Relaxed structures: amorphous Hf59Nb20Ti11Al10 oxide

A learned potential made each cell by melting and quenching, and DFT then relaxed it at 0 K.

A cell of the glass, with its volume free (Al3Hf19Nb7O68Ti4), relaxed in r2SCAN+rVV10:
101
Lattice="10.8057 0 0 0 10.8057 0 0 0 10.8057" pbc="T T T"
O 8.956 7.268 0.144
O 9.762 4.9 0.23
Nb 7.748 8.887 0.193
O 3.785 4.57 0.437
Hf 1.77 1.253 0.488
Hf 9.352 0.925 0.651
O 7.197 1.529 0.695
O 0.567 2.941 0.785
O 3.548 8.198 0.793
Nb 7.938 5.561 0.907
O 5.775 9.463 0.871
O 3.571 0.515 1.195
O 6.766 7.219 1.155
Al 1.874 7.717 1.199
O 1.133 6.143 1.359
O 0.278 10.764 1.376
O 8.126 10.237 1.492
Ti 5.119 7.928 1.788
Hf 0.097 4.593 1.913
Hf 4.697 4.143 2.129
O 6.726 4.557 2.123
O 5.17 2.185 2.228
O 4.457 6.243 2.409
Hf 6.98 1.05 2.62
O 9.015 5.171 2.632
O 1.458 8.575 2.642
O 1.78 1.274 2.669
O 9.103 1.781 2.681
O 3.002 3.388 2.901
Ti 3.632 1.413 3.101
Nb 1.008 10.268 3.198
O 0.432 3.675 3.588
O 4.926 8.341 3.589
O 7.601 10.287 3.791
O 5.201 0.326 3.858
Hf 7.448 4.531 4.069
O 5.235 4.604 4.142
Al 9.998 2.396 4.232
O 6.866 2.462 4.218
O 2.696 10.393 4.236
O 10.391 10.091 4.31
Nb 4.595 6.412 4.399
O 6.771 6.677 4.403
O 2.758 5.634 4.499
Hf 2.101 3.516 4.767
O 3.709 2.15 4.905
O 9.115 3.773 4.996
O 0.808 1.943 5.125
Hf 4.331 9.683 5.09
Ti 8.521 10.436 5.215
Ti 5.69 1.603 5.41
O 9.308 1.246 5.531
O 3.447 7.852 5.651
O 0.481 7.748 5.754
O 6.889 0.311 6.107
O 0.992 4.816 6.105
O 7.219 4.978 6.101
Nb 1.775 6.515 6.055
Nb 7.275 7.103 6.241
O 4.844 5.868 6.26
O 8.429 8.833 6.285
O 5.799 8.589 6.429
O 4.51 0.211 6.649
O 9.102 6.548 6.552
O 5.474 2.684 6.796
Hf 0.199 1.146 6.854
Al 10.02 8.246 6.896
Hf 9.101 4.435 6.963
O 2.044 1.162 7.435
O 10.641 10.017 7.39
O 3.338 3.834 7.579
O 10.292 2.807 7.673
Hf 5.759 4.555 7.691
Hf 4.401 7.376 7.687
O 2.385 6.862 7.774
O 6.553 6.625 7.91
Hf 6.181 10.326 7.94
Hf 3.788 1.848 7.966
O 7.608 3.703 8.129
O 7.451 0.848 8.622
O 10.002 5.133 8.612
O 10.371 7.895 8.572
O 4.513 8.987 8.786
O 4.484 5.776 8.947
O 5.151 3.258 9.243
O 4.939 0.637 9.263
O 7.069 9.026 9.32
Hf 0.306 9.742 9.416
Nb 3.183 4.406 9.51
Hf 10.658 3.36 9.61
Hf 7.002 2.429 9.683
O 1.392 4.966 9.74
O 0.153 1.088 9.827
O 2.634 2.481 9.76
Hf 10.68 6.509 9.981
O 2.194 10.398 10.02
O 8.98 2.581 10.277
O 9.327 9.941 10.265
O 7.135 4.64 10.441
Hf 4.109 10.029 10.516
O 0.975 8.158 10.571

A cell of the glass, with its volume free (Al4Hf20Nb6O67Ti3), relaxed in r2SCAN+rVV10:
100
Lattice="10.8724 0 0 0 10.8724 0 0 0 10.8724" pbc="T T T"
O 0.33 7.114 0.013
O 1.677 3.473 0.111
Hf 4.529 7.12 0.066
Hf 3.262 10.131 0.07
O 4.172 2.752 0.309
Hf 6.895 10.195 0.367
Al 5.9 2.587 0.58
O 2.976 5.918 0.607
O 8.597 6.891 0.594
O 8.854 10.561 0.601
O 8.671 4.046 0.731
Hf 10.555 3.167 0.866
O 1.566 9.448 1.179
O 6.249 0.999 1.309
O 5.937 6.616 1.325
O 3.97 8.545 1.284
Hf 10.725 10.419 1.486
O 0.624 1.437 1.586
O 0.572 5.082 1.618
Hf 2.812 2.055 1.704
O 6.268 3.784 1.827
Hf 7.579 5.39 1.817
Hf 10.265 6.94 1.9
O 3.579 0.135 1.971
O 6.214 9.416 2.072
Ti 2.243 5.636 2.371
O 9.792 8.818 2.517
O 1.297 7.252 2.585
O 3.19 3.996 2.779
O 10.052 3.129 2.908
Hf 2.551 8.823 2.888
O 9.073 5.868 2.972
Nb 5.375 0.234 3.087
O 4.637 2.007 3.087
O 3.729 6.803 3.204
Hf 5.666 7.684 3.189
O 9.845 0.284 3.29
O 7.381 0.309 3.591
O 1.801 2.047 3.631
Hf 5.277 4.016 3.621
O 6.359 5.724 3.566
O 4.385 9.427 3.792
O 1.313 10.13 3.755
Nb 10.717 1.837 3.975
O 7.493 8.273 3.952
Nb 8.69 9.625 4.078
O 1.808 5.45 4.429
Hf 2.391 3.486 4.88
O 2.168 8.076 4.896
O 5.453 0.287 5.062
O 6.268 3.065 5.052
Ti 3.179 6.521 5.073
O 4.127 4.769 5.16
O 9.252 1.916 5.328
O 5.154 7.751 5.313
O 9.984 8.915 5.34
Hf 7.335 1.375 5.402
O 0.562 3.078 5.651
Al 4.653 9.621 5.66
Nb 1.33 9.726 5.692
O 0.46 0.537 5.838
O 8.023 10.308 5.94
O 3.579 2.463 6.003
O 3.022 10.156 6.187
O 3.493 6.754 6.859
Hf 5.09 3.279 6.959
Nb 10.636 1.989 7.147
O 5.939 5.154 7.067
O 6.589 1.754 7.226
Hf 5.719 7.068 7.174
Hf 9.239 9.272 7.214
O 5.375 9.491 7.302
O 0.542 8.968 7.42
O 7.605 7.823 7.622
O 9.291 3.1 7.776
O 9.787 0.295 7.95
O 1.194 2.234 8.273
O 3.557 4.17 8.31
Al 3.269 5.884 8.32
Hf 5.828 0.228 8.359
O 4.392 1.682 8.427
O 1.685 6.264 8.936
O 4.728 6.649 9.014
O 9.581 8.231 9.059
O 7.707 5.53 9.298
O 7.643 10.68 9.252
Hf 2.894 2.545 9.425
Hf 0.833 8.456 9.421
Hf 8.469 3.621 9.556
Nb 8.02 7.296 9.636
O 2.806 8.68 9.658
Al 9.401 0.288 9.764
O 6.759 2.739 9.941
O 10.473 4.55 9.969
O 0.049 10.179 10.192
O 5.111 10.528 10.181
O 9.641 1.985 10.3
O 6.533 8.262 10.28
Ti 1.074 5.413 10.462
O 2.426 0.994 10.636

A cell of the glass, with its volume free (Al3Hf19Nb7O68Ti4), relaxed in r2SCAN+rVV10:
101
Lattice="10.7174 0 0 0 10.7174 0 0 0 10.7174" pbc="T T T"
Ti 9.294 8.427 0.286
O 4.554 8.494 0.425
O 2.974 2.25 0.505
Nb 10.088 0.672 0.635
O 8.575 1.919 0.75
Hf 6.655 1.068 0.881
O 0.247 2.489 0.854
Ti 3.61 6.463 0.854
Hf 6.187 4.398 0.979
O 10.131 6.892 1.033
O 3.881 4.565 1.145
O 7.609 8.24 1.136
Hf 1.701 3.963 1.202
O 1.821 6.003 1.236
O 4.7 0.45 1.3
O 5.67 6.35 1.478
O 10.225 9.56 1.468
O 2.071 9.69 1.778
O 7.879 4.318 1.949
O 5.791 2.567 2.058
Hf 9.419 3.138 2.216
Hf 3.961 9.466 2.203
O 7.473 10.671 2.26
Nb 3.955 2.027 2.355
O 0.056 4.603 2.372
O 3.589 7.326 2.505
O 10.198 1.083 2.662
O 2.201 2.879 2.958
Al 10.26 6.214 3.027
O 5.643 8.673 3.092
Hf 7.661 8.925 3.175
Hf 0.81 9.27 3.23
O 8.672 7.075 3.26
Al 5.104 6.964 3.408
O 3.694 0.565 3.538
O 0.7 7.382 3.695
O 4.389 3.413 3.795
O 6.138 5.573 4.028
O 9.559 9.546 3.998
O 9.02 2.586 4.168
O 2.345 5.572 4.412
Nb 9.701 0.686 4.459
O 2.568 9.063 4.46
O 0.885 0.202 4.61
O 9.712 5.271 4.638
O 7.762 0.207 4.818
Hf 2.573 3.72 4.84
Hf 7.914 6.246 4.949
Ti 5.659 4.002 5.038
O 7.012 8.007 5.023
O 4.397 7.245 5.084
O 6.025 2.217 5.303
Nb 2.842 0.066 5.495
Hf 2.36 7.18 5.491
O 2.845 1.853 5.734
Hf 9.569 3.641 5.856
O 7.528 4.402 5.918
O 4.722 10.307 5.936
Nb 6.449 0.589 6.034
O 0.859 3.809 6.098
O 4.25 4.319 6.082
O 9.947 1.511 6.291
O 0.594 7.884 6.515
Hf 5.499 8.145 6.568
O 6.95 9.564 6.887
O 8.641 6.687 6.957
O 1.845 10.379 7.06
O 2.444 5.75 7.223
O 6.021 6.329 7.309
O 3.58 8.118 7.344
O 7.214 1.306 7.631
Hf 0.233 0.504 7.781
O 9.362 4.044 7.837
Nb 10.025 7.767 7.779
O 9.519 9.753 7.763
Hf 4.291 5.195 8.022
O 5.995 3.861 8.088
Hf 1.162 4.396 8.105
Hf 7.598 5.088 8.063
O 4.422 1.723 8.33
O 1.323 2.22 8.298
O 0.1 6.165 8.528
Al 6.077 2.159 8.8
Hf 7.501 9.912 8.758
O 3.067 3.877 8.897
O 5.703 8.667 8.858
Nb 2.91 1.751 9.345
Hf 3.644 8.734 9.282
O 8.118 7.999 9.374
O 2.985 10.591 9.52
O 10.647 8.257 9.649
O 6.279 0.449 9.729
O 4.599 6.312 9.728
O 0.357 0.466 9.79
O 7.162 5.508 10.041
O 0.886 4.634 10.147
O 2.373 7.415 10.102
O 6.314 2.87 10.387
Ti 0.746 6.559 10.417
O 8.711 10.348 10.385
Hf 6.352 7.367 10.457

A cell of the glass, with its volume free (Al3Hf20Nb7O68Ti3), relaxed in r2SCAN+rVV10:
101
Lattice="10.7681 0 0 0 10.7681 0 0 0 10.7681" pbc="T T T"
O 1.492 5.542 0.04
O 7.61 0.841 0.171
O 6.94 3.684 0.264
Hf 4.736 8.468 0.31
Al 5.167 2.899 0.736
Hf 2.23 3.912 0.826
O 4.223 4.471 0.825
O 3.732 10.188 0.846
O 3.371 2.028 0.878
O 6.026 6.865 0.923
O 6.536 9.269 0.943
O 0.587 2.282 1.048
O 8.185 5.927 0.998
Hf 10.59 8.381 1.441
O 8.842 9.57 1.504
Hf 2.191 0.463 1.664
Al 7.923 4.283 1.79
O 3.803 7.49 1.848
O 5.852 1.799 1.986
O 0.485 10.159 1.951
O 8.47 2.556 2.071
Hf 7.698 0.547 2.245
Nb 7.504 7.771 2.218
Hf 4.954 5.724 2.416
O 1.193 4.175 2.599
O 6.392 4.318 2.706
O 9.495 4.593 2.727
O 9.359 7.304 2.706
Nb 10.307 2.75 2.751
O 1.172 7.315 2.751
O 9.647 0.867 3.151
O 1.407 1.611 3.297
O 3.887 3.841 3.294
O 6.601 6.843 3.42
O 7.36 9.427 3.381
O 2.353 10.064 3.396
Hf 3.033 8.154 3.594
Hf 0.091 5.903 3.678
Hf 5.504 2.662 3.788
O 4.729 9.169 4.036
O 6.652 0.911 4.146
O 4.149 6.386 4.137
Nb 0.385 10.617 4.085
Hf 2.214 3.307 4.382
O 10.708 8.951 4.546
O 10.637 3.181 4.567
O 3.871 1.6 4.694
Ti 6.168 9.971 4.657
O 1.723 5.26 4.795
O 6.516 3.474 5.258
O 10.346 6.617 5.533
O 2.401 7.677 5.525
O 10.018 0.519 5.564
Hf 3.422 5.897 5.902
O 1.713 10.267 5.856
O 1.655 2.078 6.016
Nb 3.179 0.615 6.146
O 3.281 3.861 6.076
O 7.239 9.453 6.128
Hf 10.223 2.392 6.476
O 8.859 3.874 6.505
Hf 0.74 8.275 6.462
O 4.779 10.372 6.468
Nb 6.877 4.397 6.812
O 7.744 6.076 6.805
O 5.149 5.189 6.857
Ti 8.707 10.502 6.943
Hf 9.713 5.602 7.204
O 0.447 4.144 7.286
O 4.75 7.541 7.273
O 8.724 1.408 7.453
O 10.123 9.457 7.569
Hf 2.18 3.315 7.721
Hf 5.86 9.102 7.716
O 3.304 1.397 7.936
O 0.44 6.837 7.97
O 0.559 1.721 8.126
O 2.935 5.441 8.111
O 6.897 3.114 8.212
O 1.895 8.8 8.164
Al 4.643 6.145 8.399
O 7.504 10.255 8.442
O 8.911 5.651 9.118
O 5.988 5.393 9.226
O 4.81 9.831 9.318
Hf 1.928 6.828 9.41
O 6.952 7.989 9.414
Hf 0.529 9.579 9.38
O 1.836 3.113 9.747
Ti 7.371 2.401 9.802
O 3.93 7.15 9.756
Hf 3.808 0.715 9.861
Nb 0.045 1.902 9.919
O 9.264 2.879 9.876
O 9.893 0.239 9.956
O 5.341 1.968 9.986
Nb 7.422 6.209 10.017
O 1.703 0.342 10.26
O 9.713 8.429 10.251
Hf 8.08 9.698 10.302
O 1.36 8.313 10.749

A cell of the glass, with its volume free (Al4Hf19Nb6O67Ti4), relaxed in r2SCAN+rVV10:
100
Lattice="10.5486 0 0 0 10.5486 0 0 0 10.5486" pbc="T T T"
O 1.466 1.534 0.031
O 7.383 1.704 0.035
O 2.732 4.201 0.059
O 10.018 10.534 0.415
O 9.975 6.289 0.597
Nb 1.264 5.071 0.911
O 7.124 6.584 0.925
Hf 10.539 8.316 0.866
O 6.76 9.819 1.007
Hf 7.279 3.457 1.059
O 4.208 6.338 1.13
O 1.664 7.034 1.132
O 3.924 9.609 1.296
Nb 1.132 0.792 1.836
O 8.94 4.366 1.773
Nb 5.344 0.151 1.876
O 5.295 2.03 2.003
Nb 8.535 6.111 2.035
O 1.245 9.421 2.116
Hf 3.161 7.962 2.229
O 9.281 7.978 2.462
O 1.196 4.487 2.633
O 6.418 4.681 2.579
Al 5.019 5.745 2.6
O 10.388 1.673 2.71
O 7.661 2.329 2.72
O 2.574 1.17 2.907
O 3.912 4.58 3.342
O 4.829 7.31 3.385
O 5.433 10.341 3.658
O 8.823 10.405 3.748
Hf 5.955 2.985 3.815
O 2.188 6.763 3.828
Ti 8.93 1.916 3.959
O 8.477 6.031 3.962
O 3.17 9.089 3.967
Ti 2.333 4.978 4.144
O 6.976 8.381 4.34
Nb 8.735 8.712 4.318
O 9.449 3.554 4.583
O 4.367 2.335 4.833
O 10.416 7.626 4.865
Hf 5.052 8.758 4.914
Hf 2.696 1.141 4.979
O 7.158 1.752 4.971
O 1.524 2.745 5.112
O 0.996 10.465 5.124
Hf 1.664 8.501 5.178
O 6.112 4.409 5.392
Ti 9.622 5.849 5.354
O 0.781 5.199 5.634
O 3.234 4.945 5.845
O 9.468 1.373 5.872
O 8.886 9.529 6.236
O 3.478 10.071 6.159
Hf 10.527 3.085 6.291
O 8.487 7.05 6.305
O 5.655 7.177 6.445
Al 10.446 0.044 6.588
Hf 7.495 0.743 6.647
Hf 4.52 3.547 6.562
O 2.601 7.462 6.599
O 5.962 9.781 6.569
Hf 6.954 5.643 6.783
O 9.01 4.632 6.856
O 5.737 1.939 7.072
O 3.139 2.004 7.058
O 0.706 9.054 7.162
Hf 2.035 5.605 7.399
Hf 4.445 0.426 7.821
O 0.597 1.426 7.789
Al 5.77 8.275 7.85
O 8.099 2.289 7.865
Hf 9.351 8.135 7.925
O 0.881 3.951 7.997
O 5.951 4.342 7.951
O 0.194 6.554 8.129
O 3.459 4.305 8.256
Hf 2.448 8.556 8.36
O 9.421 10.318 8.45
O 8.21 6.34 8.645
O 7.302 8.698 8.608
O 4.386 9.049 8.569
O 6.534 0.493 8.705
O 2.482 0.109 8.788
Nb 6.561 2.593 8.929
Hf 9.623 4.883 8.928
Hf 2.477 2.562 9.006
O 2.829 6.659 9.04
O 5.709 6.847 9.129
Ti 0.597 0.228 9.34
O 4.406 1.944 9.304
O 8.042 3.94 9.73
O 0.932 8.89 9.682
Hf 4.423 5.426 9.856
Al 7.317 7.283 9.855
Hf 7.986 10.322 10.027
O 8.858 8.337 10.196
O 0.169 4.026 10.412
O 5.659 3.937 10.453

A cell of the glass, with its volume free (Al3Hf20Nb7O70Ti4), relaxed in r2SCAN+rVV10:
104
Lattice="10.8716 0 0 0 10.8716 0 0 0 10.8716" pbc="T T T"
Hf 9.247 0.152 0.104
Hf 3.96 2.133 0.175
Hf 9.381 3.704 0.154
O 1.762 8.471 0.538
O 7.273 0 0.71
O 4.154 6.86 0.981
O 4.966 0.641 1.128
Nb 8.923 7.342 1.078
O 5.665 3.089 1.19
O 3.019 3.623 1.248
O 0.141 10.548 1.222
O 2.48 0.964 1.318
Hf 4.773 4.876 1.316
O 10.783 3.189 1.624
O 8.178 3.399 1.643
O 7.358 8.048 1.69
Hf 6.856 1.606 1.892
Nb 2.837 7.938 1.933
O 8.928 1.084 2.002
O 1.855 6.469 2.317
Hf 1.699 2.603 2.379
O 10.09 6.803 2.382
O 4.787 9.075 2.368
O 6.326 5.861 2.538
Hf 3.949 0.008 2.947
O 2.162 9.633 2.89
Ti 5.992 7.764 2.963
Ti 0.395 10.422 3.015
Hf 9.477 2.551 3.32
O 4.511 4.444 3.318
O 5.81 0.813 3.517
O 0.361 1.344 3.528
O 9.836 9.579 3.54
O 3.255 1.87 3.645
Hf 0.557 5.744 3.721
O 4.06 7.235 3.688
O 7.426 2.744 3.812
O 1.777 4.13 3.756
O 9.838 4.466 3.867
Hf 6.47 4.615 4.156
O 6.998 8.249 4.335
Hf 3.508 3.514 4.81
O 3.923 9.997 4.793
O 8.057 0.409 4.924
O 1.73 7.034 4.874
Nb 6.563 1.437 5.208
O 5.482 3.185 5.339
O 5.62 6.069 5.302
Nb 3.749 6.99 5.48
Hf 9.147 9.649 5.481
O 9.511 2.635 5.641
O 7.922 5.198 5.554
O 9.336 7.563 5.576
Al 9.533 4.428 5.735
O 0.366 9.475 5.794
O 0.073 5.496 5.881
O 2.221 2.616 6.046
Hf 7.238 7.141 6.075
O 5.314 0.573 6.198
O 3.415 5.246 6.28
Hf 0.343 7.471 6.383
O 5.099 8.105 6.438
Nb 4.186 9.876 6.664
O 2.71 8.205 6.842
O 7.667 9.043 6.841
O 9.584 0.139 7.023
O 2.522 0.119 7.082
O 7.309 2.144 7.263
Hf 9.402 2.023 7.604
Nb 2.432 1.954 7.727
O 9.771 4.106 7.688
Hf 0.554 10.337 7.711
O 4.281 2.851 7.76
O 0.556 1.662 7.903
O 10.269 8.571 7.975
O 5.874 4.861 8.068
O 7.835 6.742 8.101
O 1.18 6.573 8.18
O 4.996 10.188 8.292
O 2.016 3.906 8.441
Hf 3.818 4.907 8.38
Nb 6.118 2.905 8.489
Ti 0.429 4.865 8.452
Al 2.442 7.779 8.564
Hf 8.335 8.762 8.725
O 1.933 9.348 8.97
O 3.816 6.843 9.105
O 7.962 10.605 9.271
Ti 7.189 5.597 9.407
O 2.782 1.196 9.636
O 7.526 3.761 9.593
O 5.638 1.593 9.715
O 0.041 10.754 9.675
O 6.513 8.403 9.799
O 9.376 2.006 9.96
O 4.341 4.001 10.076
O 0.053 4.773 10.125
Hf 5.841 10.356 10.185
Al 4.96 7.597 10.369
O 5.929 5.995 10.574
O 4.222 9.23 10.661
Hf 1.738 10.398 10.71
O 8.609 5.822 10.816
O 9.318 8.743 10.757
